Relaxed surfaces of YCu2Sb2 (P4/nmm)

Miller indices refer to the conventional cell with roughly a = 4.3 Å, c = 10.2 Å. A slab's termination, or an adsorbate's site, needn't be the most stable one. Unless it was free, the lattice is the bulk crystal's, which may come from another functional.

A (102) slab (16 Cu, 16 Sb and 8 Y atoms), relaxed in r2SCAN+rVV10 with the first 12 atoms held:
40
Lattice="4.5163 0 0 0 13.5843 0 0 0 28.7406" pbc="T T F"
Sb 3.387 11.131 12.649
Sb 1.129 1.022 12.719
Sb 1.129 5.326 13.527
Cu 1.129 12.118 13.527
Y 1.129 8.767 13.567
Cu 1.129 2.848 14.344
Cu 3.387 6.303 14.396
Y 3.387 0.384 15.174
Sb 3.387 3.824 15.214
Cu 3.387 10.617 15.214
Sb 3.387 8.128 16.022
Sb 1.129 11.603 16.092
Sb 3.387 8.733 6.984
Cu 3.387 10.79 8.599
Y 3.387 6.29 8.934
Sb 1.129 8.923 9.015
Sb 3.387 13.567 9.07
Cu 3.387 2.594 9.249
Sb 1.129 3.973 9.311
Cu 1.129 1.347 10.053
Y 1.129 11.806 10.468
Cu 3.387 9.522 10.645
Cu 1.129 5.9 11.019
Cu 3.387 0.134 11.689
Sb 3.387 7.232 11.763
Y 3.387 3.294 12.026
Y 1.129 5.856 16.715
Sb 1.129 1.919 16.978
Cu 1.129 9.016 17.052
Cu 3.387 3.25 17.722
Cu 1.129 13.212 18.096
Y 3.387 10.929 18.272
Cu 3.387 7.803 18.688
Sb 3.387 5.178 19.429
Cu 1.129 6.556 19.491
Sb 3.387 0.227 19.725
Sb 1.129 9.167 19.67
Y 1.129 2.86 19.807
Cu 1.129 11.945 20.142
Sb 1.129 0.417 21.757

A (104) slab (20 Cu, 20 Sb and 10 Y atoms), relaxed in r2SCAN+rVV10 with the first 15 atoms held:
50
Lattice="4.5163 0 0 0 20.7194 0 0 0 26.404" pbc="T T F"
Sb 3.387 3.984 12.119
Sb 3.387 11.728 12.073
Cu 3.387 14.344 12.119
Cu 3.387 6.593 12.153
Y 1.129 9.193 12.171
Sb 1.129 2.015 13.225
Cu 1.129 12.375 13.225
Y 3.387 17.526 13.173
Cu 1.129 20.125 13.191
Sb 1.129 14.991 13.271
Sb 3.387 0.046 14.331
Sb 3.387 7.79 14.285
Cu 3.387 10.406 14.331
Cu 3.387 2.656 14.365
Y 1.129 5.255 14.383
Sb 3.387 19.299 7.716
Sb 1.129 11.628 7.775
Cu 3.387 1.096 8.298
Cu 3.387 12.879 8.348
Y 1.129 17.315 8.321
Sb 1.129 2.373 8.578
Cu 1.129 20.449 8.75
Y 3.387 4.566 9.248
Cu 1.129 9.629 9.342
Sb 3.387 15.333 9.501
Cu 3.387 10.825 9.638
Sb 3.387 8.207 9.722
Cu 3.387 17.972 10.133
Y 1.129 13.181 10.374
Sb 1.129 6.088 10.904
Cu 1.129 3.277 10.954
Cu 1.129 16.248 10.991
Sb 1.129 18.94 11.038
Y 3.387 0.631 11.083
Cu 1.129 8.457 15.362
Sb 1.129 11.104 15.444
Sb 1.129 18.429 15.402
Y 3.387 13.466 15.707
Cu 1.129 15.736 15.701
Y 1.129 1.484 16.129
Cu 3.387 19.061 16.317
Cu 3.387 6.388 16.626
Sb 3.387 3.694 16.706
Sb 3.387 16.462 16.934
Cu 1.129 4.969 17.139
Y 3.387 9.617 17.218
Cu 1.129 12.05 17.725
Sb 1.129 7.438 17.808
Sb 1.129 14.575 18.107
Sb 3.387 12.277 18.958

A (113) slab (20 Cu, 20 Sb and 10 Y atoms), relaxed in r2SCAN+rVV10 with the first 18 atoms held:
50
Lattice="6.387 0 0 3.1935 13.9546 0 0 0 26.9097" pbc="T T F"
Sb 3.194 13.394 11.387
Y 3.194 4.393 11.672
Cu 6.387 9.424 12.031
Sb 4.79 7.377 12.294
Sb 7.984 7.377 12.294
Cu 6.387 5.33 12.557
Y 3.194 10.361 12.915
Sb 3.194 1.36 13.201
Cu 4.79 13.258 13.455
Cu 7.984 13.258 13.455
Sb 6.387 11.201 13.709
Y 6.387 2.201 13.994
Cu 3.194 7.232 14.353
Sb 1.597 5.185 14.616
Sb 4.79 5.185 14.616
Cu 3.194 3.138 14.879
Y 6.387 8.169 15.237
Sb 3.194 13.122 15.523
Sb 5.26 12.459 7.674
Cu 7.717 11.992 8.359
Sb 3.145 5.536 8.534
Sb 3.271 1.154 8.582
Y 6.445 0.611 8.673
Cu 1.961 3.33 9.233
Cu 4.468 3.47 9.287
Cu 3.487 11.717 9.415
Y 6.378 6.408 9.722
Sb 4.865 9.541 9.814
Sb 8.055 9.74 9.836
Cu 3.146 7.473 10.16
Y 6.317 12.446 10.752
Sb 6.412 3.378 10.907
Cu 1.921 1.441 10.953
Cu 4.52 1.453 10.963
Cu 5.061 11.108 15.947
Sb 3.168 9.184 16.003
Cu 7.66 11.121 15.957
Y 3.264 0.115 16.157
Cu 6.435 5.089 16.749
Sb 1.525 2.822 17.074
Sb 4.715 3.021 17.096
Y 3.202 6.154 17.188
Cu 6.094 0.845 17.495
Cu 5.113 9.091 17.623
Cu 7.619 9.232 17.676
Y 3.136 11.951 18.236
Sb 6.309 11.408 18.328
Sb 6.436 7.026 18.376
Cu 1.863 0.57 18.55
Sb 4.321 0.103 19.235
